Relaxed structures from a DFT study of these cases:
- solid Ti(C5Me5)2(NH2); molecular crystal, 4 formula units per primitive cell
- gaseous Ti(C5Me5)2(NH2); 4 formula units per primitive cell

They can include metastable forms, forms that only their symmetry keeps from distorting, and reference structures, such as a clean host or a free molecule. Many lattices were held, and may come from another functional.

The crystal (TiC20H32N, net moment 4 μB), relaxed in rev-vdW-DF2 with the lattice free:
{"group": "P2_1/c", "cell": {"a": 9.492, "b": 13.534, "c": 15.847, "beta": 114.39}, "sites": [["C", "4e", 0.0133, 0.1361, 0.0592], ["C", "4e", 0.0258, 0.6959, 0.2968], ["C", "4e", 0.0639, 0.6331, 0.3755], ["C", "4e", 0.0988, 0.6981, 0.1543], ["C", "4e", 0.1026, 0.2299, 0.7333], ["C", "4e", 0.1185, 0.6669, 0.2492], ["C", "4e", 0.1609, 0.5321, 0.9095], ["C", "4e", 0.1802, 0.5655, 0.3767], ["C", "4e", 0.2022, 0.5782, 0.7273], ["C", "4e", 0.2179, 0.5883, 0.3003], ["C", "4e", 0.2419, 0.02, 0.9413], ["C", "4e", 0.2845, 0.597, 0.9036], ["C", "4e", 0.2994, 0.6221, 0.82], ["C", "4e", 0.3231, 0.219, 0.5056], ["C", "4e", 0.3239, 0.5308, 0.27], ["C", "4e", 0.4232, 0.6276, 0.9797], ["C", "4e", 0.4418, 0.6743, 0.8443], ["C", "4e", 0.4605, 0.605, 0.0792], ["C", "4e", 0.4809, 0.176, 0.557], ["C", "4e", 0.4884, 0.2097, 0.7195], ["H", "4e", 0.0224, 0.7374, 0.6292], ["H", "4e", 0.0282, 0.2125, 0.0402], ["H", "4e", 0.0454, 0.6373, 0.1046], ["H", "4e", 0.0476, 0.5449, 0.8516], ["H", "4e", 0.053, 0.5956, 0.5054], ["H", "4e", 0.0779, 0.577, 0.7117], ["H", "4e", 0.093, 0.1751, 0.782], ["H", "4e", 0.1059, 0.1893, 0.6738], ["H", "4e", 0.1299, 0.1024, 0.0909], ["H", "4e", 0.1478, 0.5435, 0.9748], ["H", "4e", 0.1708, 0.0866, 0.9128], ["H", "4e", 0.189, 0.0468, 0.4065], ["H", "4e", 0.2087, 0.7158, 0.1498], ["H", "4e", 0.2163, 0.2334, 0.2683], ["H", "4e", 0.2178, 0.6158, 0.6702], ["H", "4e", 0.2341, 0.1721, 0.5138], ["H", "4e", 0.2365, 0.5, 0.7268], ["H", "4e", 0.2376, 0.0068, 0.0089], ["H", "4e", 0.2578, 0.0186, 0.711], ["H", "4e", 0.292, 0.2259, 0.4308], ["H", "4e", 0.3141, 0.207, 0.0319], ["H", "4e", 0.3619, 0.0392, 0.9542], ["H", "4e", 0.363, 0.6233, 0.097], ["H", "4e", 0.3687, 0.609, 0.5495], ["H", "4e", 0.3942, 0.5791, 0.2467], ["H", "4e", 0.397, 0.1588, 0.7188], ["H", "4e", 0.4037, 0.0159, 0.8264], ["H", "4e", 0.4255, 0.715, 0.7083], ["H", "4e", 0.4339, 0.2169, 0.1988], ["H", "4e", 0.4374, 0.1462, 0.3731], ["H", "4e", 0.4825, 0.7065, 0.5787], ["H", "4e", 0.4867, 0.5257, 0.0937], ["N", "4e", 0.392, 0.6742, 0.5255], ["Ti", "4e", 0.2893, 0.7277, 0.3997]]}

A free molecule (20 C, 32 H, 1 N and 1 Ti atoms, net moment 1 μB), relaxed in rev-vdW-DF2:
54
pbc="F F F"
H -2.689 1.399 -0.848
H -2.973 -0.211 -1.01
H 1.919 -1.34 -2.643
H 1.167 -2.919 -2.951
H 0.316 -1.426 -3.402
H -2.017 -3.318 -2.467
H -3.135 -2.208 -1.666
H -2.018 -1.595 -2.909
H 2.763 -3.019 -0.124
H 2.818 -1.794 1.154
H 3.049 -1.326 -0.546
H -2.67 -3.389 1.386
H -2.583 -1.751 2.072
H -3.42 -2.022 0.534
H 0.325 -3.137 2.786
H 1.245 -1.622 2.775
H -0.502 -1.596 3.09
H 0.241 2.623 3.413
H -1.187 1.609 3.117
H 0.395 0.855 3.402
H 3.065 1.797 2.036
H 2.418 0.179 2.34
H 3.387 0.493 0.882
H -1.683 4.094 1.253
H -2.454 3.38 -0.168
H -2.563 2.555 1.405
H 2.969 2.447 -1.705
H 3.09 0.713 -1.352
H 1.973 1.287 -2.607
H 0.058 3.937 -2.243
H -0.084 2.311 -2.947
H -1.478 3.049 -2.142
N -2.268 0.476 -0.744
C 0.96 -1.879 -2.633
C -2.112 -2.294 -2.064
C 2.478 -1.982 0.128
C -2.546 -2.321 1.13
C 0.286 -2.074 2.486
C -0.109 1.7 2.912
C 2.62 0.912 1.545
C -1.896 3.135 0.748
C 2.382 1.514 -1.61
C -0.386 2.935 -2.092
C 0.315 -1.842 -1.28
C -1.073 -2.049 -1.014
C 0.996 -1.826 -0.023
C -1.259 -2.089 0.399
C 0.019 -1.938 1.017
C 0.173 1.74 1.441
C 1.385 1.327 0.805
C -0.622 2.405 0.458
C 1.3 1.662 -0.584
C 0.061 2.34 -0.792
Ti -0.446 0.094 -0.146
